Relaxed structures from a DFT study of Bi on Si's site at the 30° Shockley partial in Si (Fd-3m)

They can include metastable forms and reference structures, such as a clean host or a free molecule. Learned potentials proposed many of the starting structures, and made any amorphous part.

The defect in the dipole's cell (BiSi575, charge +1), relaxed in r2SCAN:
576
Lattice="20.5541 -18.8822 0.9265 19.5229 18.8822 -0.7957 0 0 15.3992" pbc="T T T"
Si 12.006 9.029 -0.319
Si 27.559 9.824 -0.265
Si 16.5 5.894 -0.151
Si 25.38 6.67 -0.176
Si 25.357 9.019 -0.185
Si 14.242 9.812 -0.203
Si 14.262 12.178 -0.181
Si 16.548 3.539 -0.085
Si 23.226 3.531 -0.073
Si 23.171 5.883 -0.126
Si 18.726 6.67 -0.123
Si 18.708 9.026 -0.138
Si 20.931 9.806 -0.134
Si 20.939 12.162 -0.105
Si 23.159 12.946 -0.131
Si 16.503 12.953 -0.116
Si 23.194 15.302 -0.065
Si 21.018 2.744 -0.047
Si 16.56 15.312 -0.042
Si 18.802 16.103 -0.017
Si 12.378 -0.41 0.14
Si 18.913 -0.392 0.081
Si 14.549 0.392 0.067
Si 21.117 0.391 0.06
Si 12.419 -2.777 0.266
Si 25.76 -2.743 0.252
Si 28.095 -6.658 0.403
Si 10.285 -6.035 0.436
Si 10.283 -3.727 0.436
Si 30.331 -3.442 0.444
Si 30.329 -5.833 0.503
Si 8.046 -6.727 0.556
Si 5.878 -2.779 0.671
Si 32.601 -2.716 0.829
Si 5.955 -0.399 0.849
Si 3.79 0.397 0.938
Si 39.551 -0.412 1.067
Si 37.361 0.394 1.119
Si 4.073 2.747 1.156
Si 6.338 3.523 1.242
Si 32.82 -0.376 1.282
Si 6.387 5.888 1.315
Si 33.114 3.606 1.433
Si 33.129 5.944 1.479
Si 8.635 6.646 1.517
Si 28.697 6.717 1.608
Si 28.679 9.054 1.629
Si 10.89 9.843 1.576
Si 9.187 -0.626 1.716
Si 10.952 2.693 1.681
Si 30.905 2.874 1.651
Si 13.14 5.88 1.68
Si 26.502 5.896 1.737
Si 15.361 9.032 1.738
Si 13.175 3.517 1.762
Si 26.548 3.543 1.787
Si 19.843 5.884 1.81
Si 15.369 6.671 1.759
Si 22.06 6.665 1.8
Si 22.037 9.017 1.788
Si 17.592 9.811 1.784
Si 24.252 9.798 1.751
Si 24.253 12.147 1.776
Si 17.608 12.17 1.813
Si 19.838 12.952 1.829
Si 28.83 -0.376 1.942
Si 24.479 0.393 1.937
Si 24.349 2.746 1.851
Si 17.678 2.752 1.86
Si 19.896 3.53 1.866
Si 19.887 15.309 1.901
Si 22.113 16.103 1.884
Si 15.595 -0.396 2.04
Si 22.273 -0.395 1.975
Si 11.246 0.367 2.037
Si 17.797 0.402 1.998
Si 17.963 -16.12 2.095
Si 20.19 -15.327 2.077
Si 20.241 -12.97 2.146
Si 20.178 -3.528 2.111
Si 15.721 -2.751 2.126
Si 22.395 -2.747 2.115
Si 15.817 -12.16 2.203
Si 22.471 -12.187 2.163
Si 15.815 -9.811 2.228
Si 22.496 -9.826 2.171
Si 18.031 -9.025 2.189
Si 24.728 -9.038 2.239
Si 18.014 -6.672 2.179
Si 24.716 -6.676 2.218
Si 13.566 -5.903 2.241
Si 20.23 -5.884 2.166
Si 13.524 -3.551 2.191
Si 26.905 -3.523 2.218
Si 11.376 -9.065 2.344
Si 26.946 -5.887 2.299
Si 9.169 -2.885 2.328
Si 29.129 -2.702 2.299
Si 30.891 0.614 2.262
Si 29.22 -9.853 2.395
Si 11.371 -6.727 2.371
Si 31.455 -6.657 2.462
Si 6.941 -5.958 2.5
Si 6.961 -3.62 2.547
Si 33.704 -5.904 2.661
Si 33.746 -3.54 2.736
Si 7.257 0.362 2.697
Si 36.014 -2.775 2.817
Si 2.717 -0.411 2.859
Si 0.526 0.392 2.911
Si 36.289 -0.421 3.038
Si 34.124 0.38 3.13
Si 7.481 2.702 3.151
Si 34.196 2.76 3.308
Si 32.021 6.714 3.422
Si 9.75 3.432 3.537
Si 29.79 3.716 3.542
Si 9.759 5.823 3.476
Si 29.782 6.024 3.543
Si 11.998 9.031 3.532
Si 11.992 6.65 3.578
Si 27.578 9.809 3.584
Si 14.318 2.738 3.728
Si 27.652 2.77 3.713
Si 16.495 5.887 3.7
Si 23.182 5.884 3.722
Si 18.722 6.667 3.727
Si 25.392 6.674 3.671
Si 18.707 9.024 3.711
Si 25.366 9.023 3.664
Si 14.235 9.816 3.65
Si 20.931 9.808 3.716
Si 14.254 12.184 3.675
Si 20.945 12.164 3.743
Si 23.167 12.949 3.717
Si 16.497 12.955 3.741
Si 27.697 0.403 3.839
Si 21.027 2.748 3.8
Si 16.543 3.53 3.766
Si 23.235 3.531 3.774
Si 16.548 15.313 3.818
Si 23.215 15.307 3.78
Si 18.788 16.104 3.84
Si 18.952 -0.377 3.912
Si 25.525 -0.394 3.911
Si 14.437 0.388 3.948
Si 21.16 0.396 3.896
Si 21.277 -16.123 3.993
Si 16.88 -15.32 4.044
Si 23.526 -15.348 4.012
Si 19.046 -2.726 4.012
Si 12.225 -0.428 4.047
Si 16.909 -12.964 4.108
Si 23.594 -12.996 4.072
Si 19.13 -12.182 4.076
Si 19.139 -9.827 4.107
Si 14.687 -9.027 4.15
Si 21.359 -9.026 4.064
Si 21.359 -6.666 4.096
Si 16.896 -5.887 4.1
Si 23.582 -5.888 4.123
Si 16.845 -3.533 4.05
Si 23.527 -3.531 4.062
Si 12.413 -2.774 4.122
Si 25.748 -2.741 4.104
Si 25.829 -12.195 4.157
Si 12.49 -9.837 4.239
Si 25.882 -9.825 4.159
Si 14.686 -6.678 4.154
Si 28.099 -6.658 4.249
Si 28.112 -9.038 4.29
Si 10.242 -5.915 4.292
Si 30.336 -5.838 4.348
Si 10.224 -3.554 4.3
Si 30.346 -3.45 4.286
Si 8.044 -6.727 4.407
Si 5.918 -2.795 4.513
Si 6.134 -0.433 4.636
Si 32.63 -2.736 4.657
Si 3.926 0.385 4.745
Si 30.935 0.611 4.716
Si 32.984 -0.407 5.027
Si 39.492 -0.41 4.957
Si 37.298 0.39 5.022
Si 4.088 2.749 5.002
Si 6.351 3.514 5.077
Si 6.395 5.882 5.157
Si 33.13 3.608 5.253
Si 33.13 5.945 5.323
Si 30.929 2.863 5.372
Si 8.638 6.644 5.363
Si 10.882 9.844 5.43
Si 10.924 2.68 5.545
Si 13.129 5.87 5.533
Si 28.695 6.722 5.507
Si 28.682 9.057 5.505
Si 13.159 3.502 5.616
Si 26.542 3.549 5.638
Si 26.498 5.9 5.594
Si 15.363 6.663 5.609
Si 22.062 6.665 5.646
Si 15.358 9.025 5.585
Si 22.037 9.017 5.636
Si 17.591 9.806 5.633
Si 24.252 9.797 5.6
Si 24.249 12.145 5.63
Si 28.987 -0.356 5.692
Si 17.684 2.751 5.708
Si 24.345 2.75 5.709
Si 19.9 3.531 5.714
Si 19.845 5.884 5.657
Si 17.612 12.165 5.659
Si 19.842 12.951 5.676
Si 19.895 15.308 5.744
Si 22.123 16.105 5.724
Si 22.614 -9.902 5.838
Si 15.63 -0.396 5.845
Si 17.825 0.4 5.822
Si 24.446 0.398 5.832
Si 20.182 -15.329 5.934
Si 20.165 -3.492 5.949
Si 22.248 -0.39 5.853
Si 17.95 -16.123 5.954
Si 20.228 -12.97 5.992
Si 15.817 -12.161 6.046
Si 22.48 -12.236 5.997
Si 17.983 -9.018 6.003
Si 18 -6.662 6.037
Si 20.205 -5.84 5.981
Si 13.531 -3.554 6.04
Si 15.727 -2.749 5.967
Si 22.394 -2.741 5.966
Si 11.089 0.348 5.987
Si 15.779 -9.811 6.064
Si 24.783 -9.027 6.072
Si 24.72 -6.661 6.06
Si 13.57 -5.906 6.083
Si 26.958 -5.874 6.145
Si 26.921 -3.505 6.062
Si 29.158 -2.688 6.134
Si 29.211 -9.855 6.25
Si 11.38 -9.068 6.173
Si 11.374 -6.732 6.171
Si 31.448 -6.656 6.316
Si 9.143 -2.875 6.306
Si 6.935 -5.96 6.354
Si 6.943 -3.624 6.425
Si 33.693 -5.898 6.52
Si 33.731 -3.53 6.603
Si 35.994 -2.767 6.677
Si 2.778 -0.408 6.657
Si 0.585 0.394 6.722
Si 7.091 0.391 6.651
Si 36.15 -0.403 6.934
Si 9.142 -0.623 6.961
Si 33.939 0.411 7.043
Si 7.452 2.72 7.022
Si 34.145 2.769 7.166
Si 9.751 5.829 7.331
Si 32.026 6.716 7.272
Si 9.735 3.441 7.393
Si 29.852 3.546 7.379
Si 29.828 5.906 7.387
Si 11.988 6.65 7.428
Si 11.998 9.03 7.381
Si 27.564 9.824 7.435
Si 16.501 5.891 7.548
Si 25.382 6.671 7.524
Si 25.36 9.019 7.515
Si 14.236 9.811 7.497
Si 14.26 12.178 7.519
Si 27.857 0.428 7.632
Si 14.332 2.738 7.574
Si 27.662 2.772 7.556
Si 16.55 3.536 7.614
Si 23.227 3.533 7.627
Si 23.172 5.885 7.574
Si 18.726 6.669 7.576
Si 18.708 9.025 7.561
Si 20.931 9.806 7.565
Si 20.94 12.163 7.595
Si 23.159 12.947 7.568
Si 16.502 12.953 7.584
Si 23.194 15.303 7.634
Si 25.645 -0.378 7.73
Si 21.019 2.746 7.652
Si 16.559 15.311 7.658
Si 18.802 16.104 7.683
Si 21.29 -16.119 7.84
Si 12.379 -0.41 7.839
Si 18.911 -0.386 7.781
Si 14.55 0.391 7.766
Si 21.118 0.392 7.76
Si 16.847 -15.343 7.9
Si 23.532 -15.334 7.863
Si 23.597 -12.973 7.939
Si 19.101 -12.237 7.937
Si 16.835 -3.527 7.904
Si 23.551 -3.493 7.912
Si 19.042 -2.737 7.878
Si 16.875 -12.992 7.964
Si 25.838 -12.203 8.005
Si 18.893 -9.905 7.964
Si 25.859 -9.836 8.029
Si 14.693 -9.031 8.015
Bi 21.368 -9.031 7.972
Si 14.672 -6.681 8.009
Si 21.354 -6.408 7.95
Si 16.879 -5.881 7.957
Si 23.629 -5.845 7.98
Si 12.42 -2.777 7.965
Si 25.777 -2.723 7.952
Si 12.482 -9.82 8.095
Si 28.095 -9.039 8.148
Si 28.092 -6.658 8.102
Si 10.286 -6.035 8.135
Si 10.283 -3.727 8.135
Si 30.329 -3.443 8.143
Si 30.327 -5.834 8.203
Si 8.046 -6.727 8.255
Si 5.878 -2.776 8.37
Si 32.6 -2.719 8.529
Si 5.953 -0.396 8.549
Si 3.788 0.403 8.641
Si 39.551 -0.41 8.767
Si 37.36 0.392 8.82
Si 4.069 2.757 8.865
Si 6.337 3.524 8.944
Si 32.818 -0.38 8.984
Si 6.386 5.888 9.022
Si 33.111 3.603 9.134
Si 33.124 5.942 9.182
Si 8.633 6.647 9.219
Si 28.698 6.717 9.309
Si 28.682 9.055 9.331
Si 10.883 9.842 9.278
Si 9.186 -0.626 9.415
Si 10.952 2.693 9.38
Si 30.903 2.873 9.352
Si 13.139 5.88 9.379
Si 26.503 5.898 9.437
Si 15.36 9.031 9.436
Si 24.253 9.798 9.45
Si 13.175 3.517 9.461
Si 26.549 3.545 9.488
Si 19.843 5.883 9.51
Si 15.369 6.67 9.457
Si 22.06 6.665 9.5
Si 22.038 9.017 9.487
Si 17.591 9.81 9.483
Si 24.254 12.147 9.474
Si 17.608 12.169 9.512
Si 19.837 12.952 9.529
Si 28.83 -0.375 9.643
Si 24.481 0.397 9.638
Si 24.35 2.75 9.552
Si 17.679 2.75 9.562
Si 19.897 3.53 9.567
Si 19.887 15.309 9.601
Si 22.113 16.103 9.583
Si 15.595 -0.395 9.741
Si 22.274 -0.389 9.677
Si 11.246 0.367 9.736
Si 17.799 0.399 9.704
Si 17.96 -16.122 9.797
Si 20.189 -15.329 9.78
Si 20.168 -3.492 9.827
Si 15.721 -2.749 9.829
Si 22.398 -2.741 9.821
Si 20.233 -12.97 9.862
Si 15.811 -12.164 9.909
Si 22.485 -12.24 9.89
Si 15.778 -9.813 9.946
Si 17.982 -9.019 9.932
Si 18.003 -6.663 9.875
Si 24.715 -6.669 9.933
Si 13.565 -5.903 9.944
Si 20.208 -5.84 9.909
Si 13.524 -3.55 9.892
Si 26.907 -3.52 9.92
Si 11.38 -9.065 10.05
Si 24.786 -9.033 9.969
Si 26.949 -5.885 10.001
Si 9.169 -2.885 10.027
Si 29.131 -2.701 10.001
Si 30.891 0.614 9.964
Si 22.614 -9.911 10.11
Si 29.209 -9.853 10.103
Si 11.371 -6.727 10.072
Si 31.453 -6.658 10.162
Si 6.942 -5.958 10.199
Si 6.962 -3.62 10.245
Si 33.702 -5.905 10.361
Si 33.745 -3.541 10.437
Si 7.257 0.362 10.397
Si 36.013 -2.775 10.516
Si 2.717 -0.411 10.56
Si 0.526 0.393 10.612
Si 36.289 -0.421 10.739
Si 34.124 0.379 10.83
Si 7.482 2.702 10.852
Si 34.196 2.76 11.009
Si 32.021 6.715 11.127
Si 9.751 3.432 11.236
Si 29.79 3.716 11.244
Si 9.759 5.823 11.178
Si 29.782 6.024 11.245
Si 11.998 9.031 11.232
Si 11.992 6.65 11.277
Si 14.235 9.815 11.349
Si 27.578 9.809 11.285
Si 14.318 2.738 11.427
Si 27.652 2.77 11.414
Si 16.495 5.887 11.399
Si 23.182 5.884 11.422
Si 18.722 6.667 11.426
Si 25.392 6.674 11.371
Si 18.707 9.024 11.409
Si 25.366 9.023 11.364
Si 20.931 9.807 11.414
Si 14.255 12.184 11.374
Si 20.945 12.164 11.442
Si 23.168 12.948 11.415
Si 16.497 12.954 11.44
Si 27.697 0.403 11.539
Si 21.026 2.748 11.501
Si 16.543 3.53 11.466
Si 23.235 3.531 11.475
Si 16.548 15.313 11.517
Si 23.216 15.305 11.479
Si 18.788 16.103 11.539
Si 18.952 -0.376 11.624
Si 25.525 -0.394 11.612
Si 14.437 0.388 11.648
Si 21.16 0.396 11.6
Si 21.277 -16.123 11.699
Si 16.88 -15.32 11.746
Si 23.526 -15.348 11.732
Si 19.046 -2.725 11.741
Si 12.225 -0.428 11.746
Si 16.909 -12.964 11.814
Si 23.594 -12.996 11.82
Si 19.13 -12.182 11.793
Si 19.139 -9.827 11.82
Si 21.36 -6.667 11.809
Si 16.897 -5.887 11.809
Si 23.583 -5.888 11.839
Si 16.845 -3.533 11.753
Si 23.528 -3.532 11.767
Si 12.413 -2.774 11.823
Si 25.749 -2.741 11.807
Si 25.83 -12.195 11.865
Si 25.884 -9.826 11.908
Si 14.687 -9.027 11.879
Si 21.359 -9.026 11.874
Si 14.686 -6.678 11.857
Si 12.489 -9.837 11.951
Si 28.113 -9.038 12.011
Si 28.1 -6.658 11.955
Si 10.242 -5.915 11.993
Si 30.337 -5.837 12.049
Si 10.224 -3.554 11.999
Si 30.347 -3.45 11.988
Si 8.044 -6.727 12.107
Si 5.919 -2.797 12.212
Si 6.136 -0.437 12.336
Si 32.631 -2.734 12.359
Si 3.928 0.378 12.447
Si 30.936 0.611 12.419
Si 32.986 -0.404 12.729
Si 39.491 -0.411 12.658
Si 37.299 0.393 12.723
Si 4.093 2.738 12.711
Si 6.352 3.513 12.779
Si 6.395 5.881 12.864
Si 33.132 3.611 12.955
Si 33.135 5.947 13.025
Si 30.931 2.863 13.074
Si 8.64 6.644 13.065
Si 10.889 9.844 13.133
Si 10.925 2.679 13.244
Si 13.13 5.87 13.232
Si 28.693 6.721 13.208
Si 28.679 9.057 13.207
Si 13.159 3.502 13.315
Si 26.541 3.547 13.339
Si 26.497 5.899 13.294
Si 15.363 6.663 13.307
Si 22.061 6.665 13.346
Si 15.36 9.025 13.283
Si 22.036 9.017 13.335
Si 17.592 9.805 13.331
Si 24.25 9.796 13.299
Si 24.249 12.144 13.329
Si 28.987 -0.357 13.392
Si 24.344 2.747 13.41
Si 17.682 2.754 13.41
Si 19.899 3.531 13.414
Si 19.845 5.885 13.357
Si 17.612 12.164 13.359
Si 19.841 12.95 13.375
Si 19.894 15.306 13.443
Si 22.123 16.1 13.423
Si 15.63 -0.397 13.546
Si 17.823 0.404 13.528
Si 24.444 0.394 13.533
Si 20.182 -15.325 13.637
Si 22.247 -0.396 13.555
Si 17.953 -16.12 13.656
Si 20.237 -12.968 13.708
Si 22.467 -12.182 13.725
Si 18.031 -9.024 13.746
Si 18.012 -6.672 13.733
Si 20.227 -5.885 13.725
Si 13.531 -3.554 13.741
Si 20.175 -3.529 13.666
Si 15.727 -2.751 13.671
Si 22.391 -2.749 13.672
Si 11.089 0.348 13.686
Si 15.821 -12.157 13.752
Si 15.816 -9.809 13.781
Si 22.497 -9.821 13.774
Si 24.73 -9.032 13.8
Si 24.722 -6.669 13.775
Si 13.571 -5.906 13.787
Si 26.956 -5.876 13.848
Si 26.921 -3.508 13.764
Si 29.157 -2.688 13.835
Si 11.376 -9.068 13.879
Si 11.375 -6.731 13.873
Si 29.221 -9.855 13.959
Si 31.451 -6.655 14.017
Si 9.143 -2.875 14.005
Si 6.935 -5.962 14.054
Si 6.944 -3.626 14.124
Si 33.695 -5.896 14.22
Si 33.732 -3.529 14.303
Si 35.995 -2.766 14.377
Si 2.778 -0.415 14.356
Si 0.586 0.392 14.421
Si 7.092 0.389 14.351
Si 36.152 -0.402 14.634
Si 9.143 -0.624 14.661
Si 33.945 0.419 14.743
Si 7.455 2.718 14.722
Si 34.157 2.781 14.866
Si 9.754 5.827 15.031
Si 32.026 6.715 14.972
Si 9.737 3.439 15.093
Si 29.85 3.544 15.079
Si 29.828 5.904 15.086
Si 11.991 6.65 15.128
Si 27.85 0.42 15.332
Si 14.331 2.739 15.273
Si 27.659 2.765 15.256
Si 25.637 -0.393 15.43
Si 21.292 -16.123 15.539
Si 16.86 -15.321 15.599
Si 23.533 -15.334 15.562
Si 23.588 -12.974 15.639
Si 19.128 -12.177 15.636
Si 16.839 -3.535 15.603
Si 23.534 -3.531 15.612
Si 19.046 -2.746 15.578
Si 16.906 -12.963 15.663
Si 25.829 -12.197 15.705
Si 19.143 -9.82 15.663
Si 25.857 -9.827 15.73
Si 14.701 -9.033 15.715
Si 21.366 -9.03 15.669
Si 14.68 -6.683 15.708
Si 21.358 -6.672 15.652
Si 16.89 -5.889 15.656
Si 23.583 -5.889 15.68
Si 12.488 -9.821 15.795
Si 28.095 -9.04 15.848
